Relaxed point defects in ThTi2O6 (C2/m)

Each is one defect in a periodic cell, named by the atoms that it adds and removes. Nearby atoms may have rearranged, and its site needn't be the most stable one. Unless it was free, the lattice is the bulk crystal's, which may come from another functional.

One O vacancy (O47Th8Ti16, charge +2), loosely relaxed in HSE06:
71
Lattice="-9.8519 0 -0.006 3.429 -7.6454 -6.1589 -3.429 -7.6454 6.1589" pbc="T T T"
O -0.228 -7.649 -5.514
O -2.786 -9.635 -4.295
O -2.792 -5.667 -4.299
O 2.176 -7.654 -4.143
Ti 0.367 -7.653 -3.761
Ti -4.555 -9.809 -3.712
O -0.125 -9.548 -3.687
O -0.127 -5.747 -3.692
Ti -4.559 -5.488 -3.716
O -1.373 -11.467 -2.62
O -6.171 -9.432 -2.573
O -6.166 -5.877 -2.573
O -1.382 -3.827 -2.64
Ti -1.817 -9.557 -2.502
O -1.328 -7.648 -2.498
Ti -1.817 -5.728 -2.503
Ti -6.796 -11.513 -2.399
Ti -6.799 -3.763 -2.403
Ti -6.889 -7.649 -2.279
O -3.612 -9.436 -2
O -3.611 -5.851 -2
O -8.541 -11.486 -1.882
O -8.548 -3.797 -1.887
O -8.606 -7.641 -1.833
O -1.18 -13.289 -0.729
O -6.011 -11.407 -0.723
O -1.204 -9.644 -0.731
O -1.197 -5.641 -0.738
O -6.018 -3.887 -0.727
O -1.171 -2.013 -0.733
O -6.049 -7.652 -0.61
Th -4.878 -13.367 -0.023
Th -9.842 -11.471 0.047
Th -4.833 -9.53 -0.002
Th -0.234 -7.641 -0.032
Th -4.84 -5.765 -0.01
Th -4.879 -1.929 -0.026
Th -9.831 -3.828 0.054
O -3.711 -11.467 0.666
O -8.823 -9.474 0.723
O -3.642 -7.643 0.667
O -8.816 -5.82 0.724
O -3.721 -3.83 0.672
O -8.814 -13.581 0.873
O -8.806 -1.709 0.877
O -6.244 -9.483 1.865
O -6.24 -5.81 1.868
O -1.285 -11.508 1.958
O -1.288 -7.648 2.009
O -1.286 -3.794 1.959
Ti -3.092 -11.476 2.405
O -8.481 -11.403 2.426
Ti -7.995 -9.456 2.393
Ti -7.993 -5.842 2.397
O -8.478 -3.892 2.421
Ti -3.091 -3.83 2.406
O -3.576 -9.548 2.468
Ti -3.079 -7.651 2.462
O -3.573 -5.744 2.478
O -8.46 -7.647 2.648
O -9.75 -9.574 3.698
Ti -5.276 -9.597 3.675
O -4.779 -7.649 3.708
O -9.746 -5.717 3.698
Ti -5.275 -5.692 3.674
Ti -10.229 -7.637 3.816
O -7.051 -9.624 4.19
O -7.051 -5.668 4.191
O -11.995 -7.642 4.3
O -9.446 -7.648 5.498
Th -3.673 -7.648 6.056

One O vacancy (O47Th8Ti16, charge +1, atomic moments summing to 0.7 μB), relaxed in HSE06:
71
Lattice="-9.8519 0 -0.006 3.429 -7.6454 -6.1589 -3.429 -7.6454 6.1589" pbc="T T T"
O -0.266 -7.648 -5.502
O -2.795 -9.555 -4.271
O -2.799 -5.742 -4.273
O 2.17 -7.651 -4.19
Ti -4.573 -9.695 -3.706
O -0.125 -9.546 -3.679
Ti 0.376 -7.653 -3.749
O -0.125 -5.749 -3.678
Ti -4.573 -5.586 -3.705
O -1.397 -3.829 -2.652
O -1.393 -11.465 -2.64
Ti -1.825 -9.56 -2.481
O -6.234 -9.516 -2.528
O -1.327 -7.647 -2.465
O -6.219 -5.79 -2.533
Ti -1.822 -5.723 -2.48
Ti -6.783 -11.47 -2.412
Ti -6.785 -3.807 -2.413
Ti -6.818 -7.65 -2.34
O -3.612 -9.489 -1.955
O -3.609 -5.798 -1.956
O -8.548 -11.473 -1.904
O -8.574 -7.647 -1.885
O -8.55 -3.814 -1.906
O -1.155 -13.284 -0.734
O -6.054 -11.438 -0.694
O -1.163 -9.65 -0.729
O -6.034 -7.65 -0.653
O -1.157 -5.641 -0.731
O -6.057 -3.858 -0.697
O -1.155 -2.016 -0.736
Th -0.172 -7.648 -0.066
Th -4.903 -13.38 -0.016
Th -4.864 -9.546 0.011
Th -4.872 -5.75 0.006
Th -4.902 -1.918 -0.013
Th -9.797 -11.476 0.064
Th -9.786 -3.817 0.073
O -3.742 -11.476 0.671
O -8.781 -9.479 0.722
O -3.685 -7.645 0.67
O -8.778 -5.818 0.722
O -3.747 -3.823 0.674
O -8.792 -13.548 0.815
O -8.788 -1.745 0.805
O -1.294 -11.492 1.942
O -6.249 -9.498 1.885
O -6.248 -5.793 1.887
O -1.298 -3.812 1.941
O -1.286 -7.65 1.965
Ti -3.093 -11.481 2.406
O -8.499 -11.437 2.427
Ti -8.015 -9.485 2.42
Ti -3.073 -7.652 2.445
Ti -8.016 -5.805 2.424
O -8.509 -3.854 2.429
Ti -3.094 -3.825 2.407
O -3.574 -9.55 2.468
O -3.574 -5.744 2.474
O -8.452 -7.645 2.636
O -9.724 -9.575 3.685
Ti -5.275 -9.594 3.684
O -4.775 -7.65 3.71
O -9.723 -5.724 3.691
Ti -5.275 -5.692 3.683
Ti -10.206 -7.638 3.78
O -7.047 -9.615 4.214
O -7.047 -5.675 4.214
O -11.982 -7.642 4.262
O -9.469 -7.65 5.486
Th -3.628 -7.648 6.047

One O vacancy (O47Th8Ti16), relaxed in HSE06:
71
Lattice="-9.8519 0 -0.006 3.429 -7.6454 -6.1589 -3.429 -7.6454 6.1589" pbc="T T T"
O -0.322 -7.644 -5.482
O -2.799 -9.483 -4.245
O 2.145 -7.644 -4.238
O -2.798 -5.82 -4.246
Ti -4.589 -9.586 -3.702
O -0.13 -9.548 -3.668
Ti 0.384 -7.65 -3.725
Ti -4.587 -5.706 -3.7
O -0.124 -5.747 -3.656
O -1.401 -11.465 -2.63
O -1.401 -3.829 -2.634
Ti -1.835 -9.556 -2.457
O -6.255 -9.534 -2.521
O -6.244 -5.763 -2.516
Ti -1.832 -5.722 -2.456
Ti -6.764 -11.452 -2.442
Ti -6.748 -7.643 -2.39
O -1.344 -7.648 -2.43
Ti -6.766 -3.821 -2.439
O -8.549 -11.471 -1.924
O -3.614 -9.54 -1.924
O -8.57 -7.656 -1.928
O -3.61 -5.746 -1.923
O -8.549 -3.813 -1.923
O -1.136 -13.294 -0.729
O -6.075 -11.449 -0.698
O -1.134 -9.647 -0.718
O -6.04 -7.65 -0.67
O -1.128 -5.648 -0.718
O -6.075 -3.841 -0.697
O -1.139 -2.003 -0.727
Th -0.113 -7.65 -0.086
Th -4.932 -13.388 -0.005
Th -4.892 -9.557 0.018
Th -4.897 -5.74 0.011
Th -4.92 -1.908 0.005
Th -9.764 -11.481 0.066
Th -9.761 -3.812 0.071
O -3.776 -11.483 0.685
O -8.738 -9.49 0.709
O -3.727 -7.645 0.675
O -8.735 -5.807 0.708
O -3.774 -3.819 0.683
O -8.742 -13.514 0.754
O -8.74 -1.78 0.75
O -1.307 -11.495 1.923
O -6.25 -9.526 1.903
O -1.292 -7.652 1.93
O -6.249 -5.774 1.903
O -1.307 -3.808 1.921
O -8.53 -11.457 2.433
Ti -3.097 -11.487 2.416
Ti -8.027 -9.523 2.434
Ti -3.075 -7.652 2.435
Ti -8.026 -5.777 2.435
O -8.534 -3.838 2.434
Ti -3.097 -3.819 2.417
O -3.575 -9.55 2.473
O -3.576 -5.743 2.478
O -8.458 -7.647 2.603
O -9.717 -9.567 3.67
Ti -5.274 -9.584 3.702
Ti -10.196 -7.639 3.745
O -4.774 -7.65 3.708
O -9.714 -5.733 3.679
Ti -5.273 -5.696 3.699
O -7.048 -9.594 4.233
O -11.976 -7.642 4.235
O -7.047 -5.693 4.232
O -9.489 -7.654 5.469
Th -3.563 -7.646 6.073
